Relaxed structures from a DFT study of these cases:
- Al on Ga's site with added H near the interface of amorphous Al2O3 on amorphous InGaZnO4
- Al on Ga's site near the interface of amorphous Al2O3 on amorphous InGaZnO4

They can include metastable forms and reference structures, such as a clean host or a free molecule. Learned potentials proposed many of the starting structures, and made any amorphous part.

A periodic cell (Al52Ga20In20O158Zn20), relaxed in r2SCAN:
270
Lattice="11 0 0 0 11 0 0 0 25.6374" pbc="T T T"
O 0.272 9.891 0.243
Ga 8.278 3.713 0.281
O 7.586 9.456 0.252
In 2.558 3.908 0.491
Zn 6.866 0.214 0.613
Zn 3.559 0.496 0.648
O 5.7 7.166 0.661
Ga 5.679 5.26 1.046
O 8.965 5.304 1.011
In 10.949 6.109 1.089
In 3.555 7.483 1.102
O 1.384 7.692 1.113
In 9.423 9.067 1.102
O 5.862 3.166 1.174
O 3.831 5.351 1.317
O 3.351 9.758 1.546
O 3.072 2.16 1.605
O 9.024 2.628 1.584
O 0.365 0.92 1.734
Zn 10.937 2.842 1.666
Zn 1.483 9.622 1.842
O 5.715 0.238 2.228
O 0.876 4.449 2.17
O 9.752 7.463 2.496
Ga 5.805 2.031 2.571
O 8.841 10.411 2.703
O 6.404 5.501 2.815
Zn 8.496 5.755 2.87
O 4.335 7.723 3.101
Ga 10.426 0.232 3.16
Ga 2.867 1.966 3.402
In 4.363 9.895 3.41
Zn 8.804 2.793 3.493
O 0.518 9.688 3.551
O 1.246 6.72 3.741
O 7.12 1.937 3.886
O 4.61 2.627 3.885
Zn 4.978 4.658 3.949
Ga 1.34 4.852 3.944
Ga 10.862 7.908 3.926
O 2.946 0.297 4.105
In 6.149 7.315 4.085
O 9.249 4.505 4.194
O 1.678 2.959 4.326
O 10.052 1.501 4.389
Zn 3.024 7.111 4.523
In 7.601 10.922 4.503
O 3.213 5.147 4.577
O 6.061 9.423 4.621
O 8.011 6.963 4.872
Zn 1.732 10.12 5.116
O 3.197 8.867 5.267
Ga 5.756 2.373 5.502
O 6.165 4.193 5.476
Zn 0.053 2.679 5.596
O 10.682 7.996 5.708
O 0.708 4.733 5.809
In 8.192 5.037 5.864
O 5.23 6.776 5.943
O 8.974 10.193 5.881
O 6.637 0.919 6.183
In 2.697 3.907 6.255
O 4.181 2.367 6.613
In 8.737 8.234 6.559
In 4.795 8.684 6.624
Zn 0.177 6.358 6.675
O 1.07 10.508 6.891
O 1.456 2.377 7.077
O 9.765 2.341 7.168
Zn 2.767 0.863 7.313
Zn 5.635 5.367 7.274
O 9.27 6.29 7.325
In 10.047 0.198 7.367
O 1.657 7.24 7.606
O 6.878 8.834 7.592
O 4.214 10.502 7.648
O 7.415 4.366 7.705
O 3.845 4.694 7.914
Ga 1.051 8.923 7.968
In 6.351 10.957 8.022
In 8.09 2.544 8.497
Ga 4.389 2.868 8.472
O 10.238 8.945 8.474
O 8.358 0.306 8.684
In 0.265 3.03 8.715
Zn 2.969 6.486 8.749
O 4.349 7.998 8.665
O 6.03 1.966 8.752
Zn 8.453 5.549 8.981
O 3.135 1.685 9.209
O 6.083 5.959 9.284
O 10.9 1 9.394
Ga 3.846 9.63 9.427
O 2.016 9.694 9.377
O 9.472 3.901 9.55
In 6.417 8.039 9.525
O 1.639 4.046 9.871
Zn 1.676 0.46 9.98
O 5.635 10.081 9.957
Ga 10.011 7.995 10.103
O 8.292 7.173 10.18
O 4.648 3.477 10.351
Ga 4.925 5.272 10.531
O 0.263 6.804 10.471
In 9.323 0.301 10.648
O 3.378 6.378 10.649
Zn 5.98 1.939 10.718
O 7.937 1.916 10.732
Ga 2.818 2.977 10.901
O 9.733 9.401 11.341
O 2.057 1.431 11.56
In 9.224 3.252 11.608
In 1.256 5.404 11.574
O 3.515 9.329 11.653
Zn 7.573 6.472 12.015
Ga 4.284 7.486 11.966
O 5.988 8.399 12.067
Zn 5.276 10.294 12.078
O 5.485 5.921 12.169
O 5.244 1.193 12.271
O 0.024 3.721 12.277
O 2.872 4.175 12.336
O 8.068 4.698 12.444
O 10.081 1.06 12.553
Ga 0.909 1.294 12.935
Ga 9.854 8.933 13.136
Ga 2.361 9.151 13.191
O 8.364 7.774 13.324
Zn 4.284 4.754 13.441
O 3.238 7.401 13.443
O 0.604 8.305 13.389
Ga 5.969 1.956 13.742
O 0.736 5.615 13.673
O 7.814 2.209 13.835
O 1.57 10.774 13.772
Ga 6.73 8.475 13.85
O 5.854 3.774 13.989
Al 0.091 4.035 14.081
Al 7.717 4.081 14.068
O 6.37 10.246 14.076
O 0.867 2.442 14.322
Al 0.704 7.031 14.629
O 9.556 9.978 14.617
In 9.317 1.079 14.776
O 9.439 3.91 14.823
O 7.424 5.592 15.049
O 3.155 9.281 15.024
O 5.721 7.627 15.242
O 4.111 5.712 15.273
Al 3.655 7.55 15.284
O 5.333 1.434 15.423
Al 1.958 10.469 15.522
O 10.247 7.274 15.585
Al 6.227 10.928 15.695
O 3.066 3.409 15.761
Al 5.794 5.734 15.83
O 2.004 6.829 15.757
O 0.682 4.271 16.03
Al 2.45 5.072 16.043
Al 8.685 6.499 15.964
Al 1.394 2.519 16.054
Al 9.855 9.004 16.124
O 7.864 0.318 16.248
O 2.239 0.998 16.265
O 8.188 8.234 16.32
O 0.534 9.68 16.309
Al 4.59 2.779 16.391
O 10.504 1.901 16.458
Al 9.792 3.605 16.646
O 5.717 4.132 16.755
O 5.558 9.748 16.799
Al 6.53 8.214 16.944
O 8.055 2.858 17.22
O 8.928 5.192 17.172
O 3.963 7.682 17.271
O 6.609 6.393 17.391
Al 7.26 4.387 17.597
O 2.771 10.199 17.709
Al 7.895 1.2 17.773
O 2.525 5.216 17.819
Al 4.21 9.319 17.841
O 4.276 1.974 17.915
O 1.534 2.591 18.019
Al 1.036 9.614 18.018
Al 2.639 1.065 18.115
Al 2.727 6.889 18.298
O 10.163 9.118 18.422
O 10.32 3.539 18.468
O 1.373 7.979 18.532
O 6.475 0.566 18.626
Al 10.88 1.809 18.618
Al 1.158 4.319 18.616
O 6.764 8.515 18.713
O 0.861 0.214 18.792
O 9.316 0.848 18.752
O 0.126 5.771 18.849
Al 9.461 5.075 19.186
Al 7.21 6.799 19.154
Al 10.703 7.461 19.231
O 7.474 4.771 19.317
O 8.952 6.865 19.322
Al 5.109 1.544 19.451
O 4.561 9.355 19.625
Al 9.48 10.306 19.599
Al 6.383 9.989 19.777
O 3.327 0.917 19.872
O 3.45 6.75 19.916
O 1.872 4.246 20.319
O 0.447 1.921 20.414
O 5.991 2.824 20.428
O 5.949 6.405 20.354
O 8.002 10.185 20.481
Al 0.978 0.2 20.68
Al 4.839 7.776 20.734
Al 6.155 4.638 20.779
O 2.081 9.763 20.824
O 5.564 0.374 20.857
O 9.777 4.723 20.911
Al 3.757 10.5 20.915
Al 2.945 5.482 21.032
O 0.118 7.495 20.962
O 10.457 10.341 21.028
O 6.197 8.799 21.448
Al 1.292 3 21.456
O 4.37 4.58 21.617
Al 6.595 1.676 21.795
Al 0.048 5.8 21.785
Al 1.673 8.177 21.753
O 3.611 8.215 22.008
O 1.813 6.273 22.133
Al 7.601 9.62 22.109
O 8.27 2.334 22.216
O 7.2 4.853 22.286
Al 8.89 4.19 22.367
O 0.993 0.473 22.493
O 2.684 2.46 22.488
O 0.406 3.953 22.617
O 3.857 10.925 22.727
Al 10.612 10.233 22.834
Al 4.134 3.38 22.905
O 6.988 0.101 22.981
O 9.062 9.069 22.961
O 5.608 2.418 23.097
O 9.781 5.947 23.062
Al 2.458 0.848 23.287
O 0.775 8.862 23.256
O 5.029 6.415 23.607
Al 4.146 7.882 23.638
Al 6.586 5.742 23.701
Al 5.344 10.801 23.694
Al 8.698 1.7 23.838
Al 9.274 7.461 23.753
O 9.998 0.511 24.155
O 9.304 3.523 24.181
O 7.58 7.151 24.195
O 5.37 9.106 24.241
Al 0.095 3.892 24.318
O 4.051 3.466 24.676
O 2.828 8.022 24.761
O 2.132 0.513 24.944
Al 5.705 2.628 24.998
Al 1.047 8.39 25
O 7.488 1.921 25.137
O 6.669 4.573 25.078
O 5.175 0.797 25.162
O 1.012 5.11 25.176
O 10.268 7.661 25.208
Al 6.561 8.205 25.209
O 0.559 2.549 25.356
Al 0.431 0.718 25.504
